Relaxed structures from a DFT study of the reaction CHC* → CH* + C* on Al/Sc-terminated Al3Sc(111) precovered with 13.8 N per nm²

They can include metastable forms and reference structures, such as a clean host or a free molecule. Learned potentials proposed many of the starting structures, and made any amorphous part.

A slab (Al48N16Sc16), relaxed in rev-vdW-DF2 with the first 32 atoms held:
80
Lattice="11.5808 0 0 -5.7904 10.0292 0 0 0 22.5" pbc="T T F"
Sc 0 0 6
Al 2.895 0 6
Sc 5.79 0 6
Al 8.686 0 6
Al -1.448 2.507 6
Al 1.448 2.507 6
Al 4.343 2.507 6
Al 7.238 2.507 6
Sc -2.895 5.015 6
Al 0 5.015 6
Sc 2.895 5.015 6
Al 5.79 5.015 6
Al -4.343 7.522 6
Al -1.448 7.522 6
Al 1.448 7.522 6
Al 4.343 7.522 6
Al 1.448 0.836 8.364
Al 4.343 0.836 8.364
Al 7.238 0.836 8.364
Al 10.133 0.836 8.364
Sc 0 3.343 8.364
Al 2.895 3.343 8.364
Sc 5.79 3.343 8.364
Al 8.686 3.343 8.364
Al -1.448 5.85 8.364
Al 1.448 5.85 8.364
Al 4.343 5.85 8.364
Al 7.238 5.85 8.364
Sc -2.895 8.358 8.364
Al 0 8.358 8.364
Sc 2.895 8.358 8.364
Al 5.79 8.358 8.364
Al 7.301 4.128 10.588
Al 1.42 4.231 10.625
Al 4.376 4.225 10.622
Al -2.851 6.616 10.616
Al 1.471 9.248 10.648
Al 0.017 1.645 10.703
Al 4.375 9.191 10.695
Sc 8.685 1.633 10.826
Sc 2.937 1.824 10.756
Sc 0 6.705 10.785
Al -4.368 9.257 10.848
Al -1.368 9.315 10.822
Al -1.504 4.097 10.905
Al 2.938 6.697 10.946
Al 5.792 1.916 11.135
Sc 5.893 6.614 11.09
N 4.35 2.96 12.088
N 3.079 6.637 12.794
N -4.369 9.038 12.827
N -1.361 9.049 12.761
Al 2.915 0.028 12.903
N -1.52 3.842 12.895
N 0.043 6.55 12.865
Al 0.109 4.707 13.008
N 6.182 6.191 13.196
Sc 3.256 4.606 13.266
Sc 8.342 5.002 13.283
Sc 11.368 0.053 13.432
Al -1.478 7.358 13.357
Sc 0.497 9.656 13.441
Al 4.118 2.057 13.781
Al -4.317 7.534 13.798
Al 1.561 6.733 13.941
Al 4.497 6.896 13.981
Al 10.08 2.429 14.075
N 8.777 1.131 14.283
N 5.674 1.326 14.329
N 1.402 4.68 14.296
N -2.812 6.731 14.324
N 0.153 1.82 14.456
N 4.755 8.608 14.546
Al 7.244 2.125 14.551
Al 5.949 4.841 14.584
Al 1.601 2.865 14.666
N 7.433 3.876 14.702
N 1.578 8.413 14.665
Al 3.108 9.348 14.762
N 4.276 5.25 14.903
